Relaxed structures: amorphous Ta59Al18Zr18Ba5 oxide

A learned potential made each cell by melting and quenching, and DFT then relaxed it at 0 K.

A cell of the glass, with its volume free (Al5Ba2O69Ta19Zr6), relaxed in r2SCAN+rVV10:
101
Lattice="10.9645 0 0 0 10.9645 0 0 0 10.9645" pbc="T T T"
O 4.051 5.546 0.052
O 10.138 3.301 0.155
Ta 7.11 9.083 0.244
O 3.134 10.427 0.308
O 1.39 4.771 0.37
O 9.256 6.247 0.831
O 0.54 9.612 0.988
Ta 8.382 2.433 1.1
Zr 10.217 8.026 1.144
Zr 7.217 5.862 1.154
Ta 2.554 6.061 1.215
O 3.464 2.087 1.373
O 7.467 10.482 1.439
Zr 10.54 4.743 1.764
O 0.702 6.606 1.847
O 8.457 4.169 1.887
O 9.541 1.312 1.956
O 7.095 7.9 1.955
O 6.861 2.096 2.341
O 0.968 3.197 2.27
O 3.188 7.474 2.441
Ba 4.809 10.864 2.36
O 5.813 5.468 2.464
O 3.214 4.875 2.571
O 9.375 8.863 2.807
Ta 2.634 2.91 2.912
Zr 8.774 10.834 3.18
O 2.401 1.131 3.654
O 8.636 6.391 3.712
O 1.701 9.58 3.656
O 4.654 3.265 3.812
O 10.635 4.803 3.804
Ta 7.58 7.955 3.944
O 7.188 9.848 3.879
Ta 4.884 5.204 4.047
Ta 2.719 8.054 4.115
O 4.259 9.215 4.167
Ta 6.515 2.384 4.322
O 5.843 7.116 4.403
O 8.114 1.444 4.576
O 0.907 7.312 4.576
O 10.352 10.684 4.634
O 6.752 4.34 4.699
O 5.305 0.888 4.8
O 2.175 3.528 4.79
O 3.258 6.146 4.77
Ta 1.399 0.098 4.882
Ta 10.346 6.305 4.857
O 9.285 8.018 5.421
Al 5.232 8.716 5.528
O 0.675 1.651 5.843
O 6.935 8.574 5.913
Al 10.224 9.443 5.893
O 2.943 0.108 6.073
O 4.922 5.179 6.163
O 3.641 8.021 6.206
O 6.173 2.527 6.326
O 0.968 9.573 6.315
Ta 1.852 3.031 6.546
O 10.646 5.949 6.644
Ta 4.885 1.061 6.706
O 8.557 3.887 6.812
Ta 6.908 4.59 6.759
O 5.025 9.972 6.831
Ta 3.402 6.161 6.895
O 3.561 2.436 7.008
O 2.076 4.886 7.092
O 9.088 9.874 7.15
Ba 9.23 1.545 7.212
O 7.356 6.376 7.185
Ta 8.018 8.257 7.467
Zr 2.761 9.566 7.535
O 1.937 7.368 7.842
O 6.323 0.695 8.102
O 0.657 2.826 8.145
O 6.004 4.024 8.363
O 9.51 7.523 8.375
Ta 0.213 6.681 8.473
O 3.878 0.295 8.555
O 4.296 5.967 8.624
Al 5.393 9.989 8.671
O 6.909 8.938 8.797
O 4.161 8.687 8.949
O 1.47 10.029 9.024
O 0.028 5.05 9.222
O 2.918 3.423 9.698
Al 6.416 1.183 9.792
Ta 4.862 4.167 9.834
Ta 0.839 3.377 9.999
Al 4.407 7.216 9.975
O 5.102 2.249 10.206
O 0.458 7.673 10.176
O 7.915 1.79 10.34
Zr 3.172 1.32 10.416
O 5.892 10.532 10.397
O 1.215 1.59 10.493
Ta 1.78 9.218 10.664
O 6 7.417 10.787
O 8.84 8.801 10.76
O 6.422 4.504 10.874
O 2.914 7.63 10.931

A cell of the glass, with its volume free (Al6BaO67Ta18Zr6), relaxed in r2SCAN+rVV10:
98
Lattice="10.9714 0 0 0 10.9714 0 0 0 10.9714" pbc="T T T"
O 8.606 2.58 0.044
Ta 0.171 6.154 0.028
Ta 7.921 9.22 0.067
O 9.653 9.742 0.196
O 6.569 4.438 0.369
Ta 3.729 7.597 0.415
O 1.764 7.485 0.499
Ta 1.749 0.997 0.768
O 6.916 10.419 1.028
O 10.309 7.397 1.108
Zr 5.03 0.127 1.181
O 3.462 1.576 1.156
Zr 6.87 6.283 1.165
O 6.144 1.91 1.3
O 0.348 4.789 1.31
O 0.506 2.198 1.429
O 4.836 6.495 1.399
Zr 0.354 9.133 1.424
O 3.877 9.234 1.422
Ta 7.475 3.175 1.545
O 7.837 8.151 1.816
O 8.408 5.14 2.005
O 1.715 10.641 2.192
O 9.107 2.608 2.529
Ta 10.71 3.557 2.667
O 9.875 9.713 2.828
O 4.536 0.078 3.216
O 6.617 3.691 3.296
O 6.617 6.442 3.278
O 1.273 8.419 3.37
Ta 8.422 8.852 3.53
Al 8.307 5.592 3.739
Zr 2.957 9.7 3.728
O 1.114 3.08 3.869
O 4.262 7.989 3.914
O 6.761 9.682 4.018
O 1.127 5.84 4.101
O 9.725 4.515 4.224
O 7.351 1.313 4.33
O 8.931 7.209 4.271
Ta 5.245 6.625 4.578
O 1.914 0.166 4.734
Ta 5.66 0.118 4.806
O 4.005 5.241 4.815
O 10.287 1.315 4.92
O 5.126 1.995 5.139
Ta 6.714 3.218 5.124
Ta 1.052 7.489 5.068
O 7.376 5.161 5.247
Zr 2.054 4.568 5.349
O 8.931 9.922 5.339
Ta 1.144 1.624 5.522
O 2.468 8.563 5.643
O 4.27 10.144 5.619
Ta 8.647 0.849 5.69
O 2.793 2.638 5.742
Al 9.765 4.134 6
O 8.44 2.853 6.054
O 10.655 8.242 6.107
O 6.106 7.22 6.17
O 0.417 3.57 6.269
O 6.72 0.295 6.535
O 1.697 6.222 6.536
O 5.743 3.812 6.619
Al 7.673 6.348 6.592
Al 4.278 2.83 6.68
O 9.298 5.571 6.933
Al 3.616 9.061 7.002
O 0.918 0.916 7.236
Ta 9.516 9.297 7.195
O 8.175 8.019 7.425
O 9.133 0.315 7.489
O 3.299 4.246 7.647
O 3.87 7.354 7.686
O 5.231 9.462 7.77
O 4.574 1.568 7.87
O 2.554 9.888 8.143
Ta 2.775 5.93 8.323
O 7.145 5.874 8.278
Ta 5.777 0.23 8.447
O 9.243 3.505 8.488
O 10.77 9.456 8.543
Al 8.786 5.204 8.63
Zr 6.191 7.824 8.603
Ta 1.199 10.912 8.897
O 7.153 1.425 9.021
Ta 8.975 1.897 9.344
O 1.117 6.05 9.267
O 7.234 9.68 9.261
O 10.539 0.987 9.618
O 2.131 1.381 9.841
O 3.624 5.886 10.015
O 4.92 0.208 10.135
O 9.567 5.756 10.071
O 4.813 8.235 10.053
Ba 4.49 3.17 10.185
O 7.269 7.42 10.453
O 1.232 10.227 10.81

A cell of the glass, with its volume free (Al6Ba2O66Ta18Zr5), relaxed in r2SCAN+rVV10:
97
Lattice="10.9714 0 0 0 10.9714 0 0 0 10.9714" pbc="T T T"
Al 4.502 2.594 0.111
O 3.257 3.851 0.092
O 4.352 8.278 0.112
Al 0.789 5.977 0.214
O 2.474 6.433 0.358
Ta 6.208 8.905 0.434
O 0.658 4.2 0.465
O 1.409 1.677 0.713
O 5.396 5.512 0.683
O 7.907 9.873 0.728
Ta 7.288 5.908 0.763
O 8.823 7.188 1.139
Ta 0.993 10.856 1.135
Ta 8.714 0.495 1.207
O 4.908 1.989 1.644
O 5.343 10.224 1.645
Zr 3.925 6.609 1.685
O 0.166 6.313 1.856
O 0.359 9.131 1.931
O 6.327 7.615 1.963
O 10.321 0.662 2.313
O 7.411 1.177 2.334
O 2.338 10.682 2.417
O 7.434 5.258 2.547
Ta 9.909 7.807 2.532
O 3.02 8.103 2.744
Ta 5.563 0.659 2.85
Zr 0.898 4.617 2.871
O 2.803 5.178 3.018
O 8.935 9.424 3.151
O 0.521 2.704 3.393
O 4.915 6.248 3.631
Ta 1.796 9.17 3.597
Ta 6.784 6.604 3.802
O 8.986 6.827 3.894
O 0.391 7.955 4.087
O 4.209 1.228 4.232
O 6.486 10.694 4.205
Ta 10.745 1.242 4.31
O 0.195 5.286 4.503
O 0.868 10.8 4.526
Al 3.757 5.184 4.569
O 6.863 8.238 4.748
O 4.967 3.865 4.771
Ta 8.074 9.699 4.874
O 8.999 0.655 4.951
O 2.771 9.097 5.269
O 2.582 3.922 5.445
O 6.769 5.636 5.421
Zr 10.375 6.793 5.646
O 6.29 2.061 5.836
Ta 4.188 2.288 5.776
O 9.357 8.69 5.872
O 10.949 2.162 6.029
O 8.366 3.448 6.032
O 3.612 6.345 5.999
Ta 6.441 3.963 6.249
Ta 1.236 3.48 6.718
Ta 3.136 7.976 6.699
O 7.402 10.378 6.708
Zr 8.37 1.472 6.848
O 2.459 1.838 6.753
O 1.09 7.355 6.831
O 10.838 4.676 7.012
O 8.988 6.226 6.992
O 4.471 0.814 7.176
O 4.78 3.619 7.238
O 4.809 8.685 7.208
Al 9.068 4.495 7.365
O 1.63 10.331 7.839
O 9.65 0.24 7.915
Zr 5.8 10.459 7.927
O 7.172 4.459 8.042
Ta 2.856 0.718 8.356
O 7.03 1.416 8.411
O 9.173 2.967 8.371
Ba 8.309 8.144 8.376
O 1.883 3.823 8.537
Al 0.851 7.469 8.582
O 2.638 7.829 8.749
O 10.734 8.816 8.881
Ta 0.029 10.673 8.992
O 1.07 1.451 9.095
O 3.957 10.282 9.108
Ba 4.452 5.404 9.171
Ta 7.596 2.975 9.578
O 0.181 6.323 9.638
O 6.41 9.731 9.648
O 3.424 1.738 9.904
Al 3.164 8.991 10.019
O 5.793 3.15 10.091
Ta 1.721 3.027 10.361
O 6.856 7.314 10.397
O 8.06 4.588 10.641
O 1.781 9.96 10.586
O 10.311 10.907 10.813
O 8.382 1.822 10.881

A cell of the glass, with its volume free (Al5BaO68Ta19Zr6), relaxed in r2SCAN+rVV10:
99
Lattice="11.0257 0 0 0 11.0257 0 0 0 11.0257" pbc="T T T"
O 8.079 2.45 0.074
O 3.372 4.779 0.222
O 10.94 6.232 0.347
O 7.599 8.251 0.288
O 1.559 9.636 0.536
O 0.603 3.799 0.627
Ta 8.918 0.914 0.717
Ta 8.934 6.653 0.716
Ta 2.257 3.063 0.842
Ta 6.906 3.886 0.771
Ta 1.034 7.741 1.044
O 4.343 0.775 1.07
O 8.91 4.717 1.256
O 5.091 6.984 1.396
O 1.737 1.363 1.464
O 10.18 8.014 1.715
O 2.22 6.523 1.814
Al 10.348 3.885 1.855
O 6.337 2.354 2.048
Ta 3.782 5.434 1.983
O 9.937 2.206 2.121
O 5.709 4.771 2.069
O 7.891 6.881 2.345
Ta 1.615 10.637 2.29
O 8.418 0.295 2.45
O 2.931 3.781 2.481
Ta 5.083 1.178 2.745
O 1.362 8.652 2.814
Ta 6.229 6.694 3.13
O 10.978 10.737 3.173
O 3.124 10.802 3.311
O 10.86 4.411 3.449
O 4.209 6.147 3.732
O 6.023 8.401 3.835
Zr 10.521 8.606 3.846
O 6.013 11.012 3.845
Ta 9.393 1.406 3.855
O 4.207 2.173 4.037
O 8.599 8.939 4.084
O 8.436 2.837 4.406
O 6.852 5.538 4.407
O 10.101 6.813 4.633
Ta 7.112 9.759 4.781
O 10.905 1.53 5.005
Ta 10.948 5.224 5.11
O 1.608 6.021 5.05
O 8.509 0.193 5.312
Al 3.33 5.925 5.273
O 0.372 9.057 5.651
O 3.674 4.298 5.769
O 6.119 2.693 5.882
Zr 7.339 4.294 5.855
Ba 3.301 9.823 5.866
Ta 4.149 2.522 5.95
O 2.484 1.509 6.156
O 4.039 7.184 6.206
O 9.323 4.721 6.348
O 6.402 9.055 6.324
O 0.757 3.865 6.394
Ta 0.706 2.064 6.701
O 4.979 0.746 6.753
Al 9.135 0.569 6.958
O 6.522 5.729 7.014
O 9.765 2.195 7.254
Zr 5.63 7.404 7.373
O 10.75 10.99 7.421
Ta 10.883 8.844 7.456
O 8.957 8.909 7.584
O 0.187 7.016 7.749
O 7.687 0.438 7.883
Ta 6.257 1.663 7.88
O 4.57 3.037 7.906
O 7.503 3.273 7.907
Al 9.219 3.724 7.888
O 4.097 8.754 8.197
O 1.563 9.455 8.282
O 1.086 1.857 8.568
O 2.195 4.943 8.824
O 6.693 8.304 9.021
O 10.126 4.478 9.116
Zr 4.028 4.401 9.275
Zr 0.489 5.795 9.336
Zr 0.734 0.127 9.429
O 4.981 6.331 9.351
O 5.618 1.065 9.518
Ta 8.508 8.992 9.539
O 10.411 9.481 9.501
Ta 3.053 8.993 9.647
O 2.904 10.935 9.784
O 9.235 7.225 9.886
O 1.867 7.507 10.244
O 3.2 2.522 10.284
Al 4.142 1.026 10.382
O 5.695 3.693 10.491
O 8.218 10.599 10.584
Ta 5.924 7.421 10.67
O 4.543 8.811 10.805
O 10.612 0.751 10.952
O 7.147 5.803 11.018

A cell of the glass, with its volume free (Al6Ba2O66Ta18Zr5), relaxed in r2SCAN+rVV10:
97
Lattice="10.8998 0 0 0 10.8998 0 0 0 10.8998" pbc="T T T"
Ba 4.729 9.397 0.201
O 8.534 2.557 0.277
O 8.242 5.663 0.385
Zr 8.568 0.205 0.505
Al 10.411 2.547 0.466
O 10.605 7.491 0.599
Ta 3.596 5.21 0.862
Zr 8.436 7.627 1.01
O 3.848 3.397 1.067
Ta 1.376 7.881 1.246
O 1.386 9.736 1.336
O 10.359 0.887 1.352
O 4.31 0.862 1.52
O 6.878 0.279 1.573
O 6.459 7.869 1.616
O 2.213 6.137 1.976
O 9.28 9.547 2
O 10.551 3.285 2.093
O 3.651 8.189 2.233
O 4.848 5.567 2.493
O 6.178 3.009 2.595
Ta 5.73 1.219 2.789
O 1.52 1.267 2.918
O 9.024 7.19 2.926
Ta 5.195 7.573 3.041
Ta 10.635 1.84 3.221
O 0.79 7.716 3.17
O 2.283 4.02 3.517
O 8.758 1.518 3.613
Ta 9.934 8.654 3.603
Ta 1.462 5.679 3.741
Ta 6.189 4.567 3.762
O 10.593 5.284 3.91
O 6.764 6.394 3.87
O 4.312 1.343 4.111
O 5.812 8.97 4.126
O 6.572 0.482 4.413
Zr 2.54 2.126 4.37
O 10.39 10.705 4.406
O 7.847 4.152 4.554
O 8.374 9.162 4.709
O 0.338 2.658 4.884
Ta 8.341 0.228 4.956
O 4.89 4.34 5.037
Al 9.215 5.135 4.957
O 4.674 7.117 5.121
O 2.244 5.891 5.431
O 1.979 0.399 5.502
Zr 6.84 7.726 5.545
O 10.829 8.405 5.452
O 8.683 6.648 5.741
Al 3.971 5.683 5.819
Ta 0.649 10.067 6.079
Ba 4.446 10.371 6.191
O 2.629 3.007 6.334
O 10.182 4.811 6.435
O 8.399 1.083 6.574
Ta 0.682 3.506 6.732
O 6.857 9.392 6.754
O 6.351 6.531 7.142
O 2.069 9.186 7.124
O 10.363 10.608 7.338
O 5.331 2.366 7.419
O 4.18 5.08 7.51
Ta 9.621 6.707 7.477
Al 3.825 3.347 7.611
O 0.042 2.148 7.705
O 8.777 8.222 8.037
O 1.395 4.452 8.145
O 0.531 6.98 8.091
Al 9.477 1.153 8.157
O 3.818 7.644 8.307
O 8.511 2.748 8.494
Ta 6.657 2.193 8.732
O 8.862 5.548 8.667
Ta 5.216 6.475 8.654
Ta 1.87 8.11 8.71
Ta 7.143 9.444 8.658
O 5.459 10.172 8.733
O 7.762 0.446 9.062
O 3.213 2.924 9.211
O 6.347 7.808 9.441
O 6.629 3.964 9.469
O 0.862 9.441 9.479
Al 1.395 3.735 9.748
O 10.107 0.799 9.875
Ta 8.521 4.231 10.088
O 2.922 0.236 10.195
O 5.491 1.66 10.169
O 10.484 3.895 10.171
O 4.799 5.795 10.429
O 8.126 9.29 10.548
O 2.511 7.692 10.556
O 2.135 4.985 10.678
Zr 0.955 0.118 10.753
Ta 3.719 1.847 10.792
O 1.365 2.238 10.851

A cell of the glass, with its volume free (Al6BaO67Ta18Zr6), relaxed in r2SCAN+rVV10:
98
Lattice="11.0607 0 0 0 11.0607 0 0 0 11.0607" pbc="T T T"
Ta 2.185 0.175 0.021
O 3.926 7.241 0.014
O 8.006 4.46 0.08
Ta 9.034 9.807 0.1
O 1.975 9.431 0.307
Ta 4.951 5.783 0.626
O 1.431 6.501 0.753
O 6.899 1.918 0.918
Al 2.506 7.885 0.886
O 0.936 4.052 0.965
O 8.37 8.228 0.997
O 7.19 10.354 1.114
O 10.245 10.288 1.355
O 5.858 4.12 1.471
O 6.155 6.966 1.486
O 2.382 0.995 1.677
O 3.587 5.254 1.799
Ba 9.149 5.867 2.105
Ta 6.838 8.664 2.212
Ta 7.292 0.862 2.415
Ta 1.81 4.921 2.387
O 9.013 1.262 2.623
O 2.543 8.056 2.65
O 5.196 9.333 2.807
Al 6.118 3.815 3.172
O 0.483 5.969 3.24
O 1.903 3.395 3.409
O 10.81 8.48 3.361
O 7.671 10.256 3.535
Zr 10.01 10.395 3.474
O 6.189 2.041 3.595
O 7.629 7.622 3.616
O 0.687 0.068 3.721
Zr 2.121 1.38 3.708
O 7.604 4.495 3.798
Ta 1.272 7.644 3.992
O 4.984 4.689 4.185
O 3.728 0.405 4.33
O 2.663 6.036 4.4
Zr 4.295 9.533 4.659
O 4.788 7.55 5.032
O 9.417 5.999 5.074
O 2.265 9.042 5.083
O 9.335 0.514 5.205
O 9.204 9.215 5.199
O 5.914 10.788 5.291
O 3.42 2.61 5.439
Ta 4.218 5.832 5.392
Ta 8.307 7.514 5.397
O 9.178 3.086 5.527
O 0.815 1.913 5.554
Zr 5.26 1.691 5.671
Ta 7.892 4.378 5.692
Ta 7.778 10.545 5.839
O 0.729 7.328 5.927
Al 10.179 1.788 6.06
O 6.325 3.453 6.13
O 0.538 4.497 6.134
O 7.023 6.231 6.19
O 7.013 8.746 6.329
Ta 1.937 3.246 6.446
O 7.25 1.159 6.783
O 3.063 4.877 6.813
Ta 10.662 6.004 6.793
O 3.91 9.618 6.791
Ta 1.986 8.995 7.092
O 9.364 7.617 7.192
O 9.043 4.932 7.338
O 0.264 9.695 7.288
O 4.563 1.069 7.445
O 4.734 6.418 7.566
O 8.526 10.38 7.688
O 9.99 1.711 7.867
Zr 6.312 7.547 7.924
O 2.351 7.466 8.028
Al 9.821 9.171 7.975
O 1.675 2.566 8.114
Al 3.175 5.942 8.255
Ta 4.311 10.644 8.535
Ta 8.014 1.274 8.606
O 0.128 5.989 8.556
O 2.452 10.171 8.633
O 5.644 9.312 8.817
Al 0.206 2.192 9.058
O 8.046 3.186 9.117
O 7.433 6.565 9.155
O 6.334 1.607 9.439
Zr 8.92 5.155 9.417
O 2.464 5.153 9.611
O 10.748 3.724 9.73
O 9.852 8.99 9.709
O 8.665 0.379 10.135
O 0.764 1.008 10.21
O 5.332 4.624 10.158
O 3.889 0.389 10.276
Ta 0.757 5.245 10.453
Ta 6.635 3.258 10.658
O 10.102 6.067 10.774
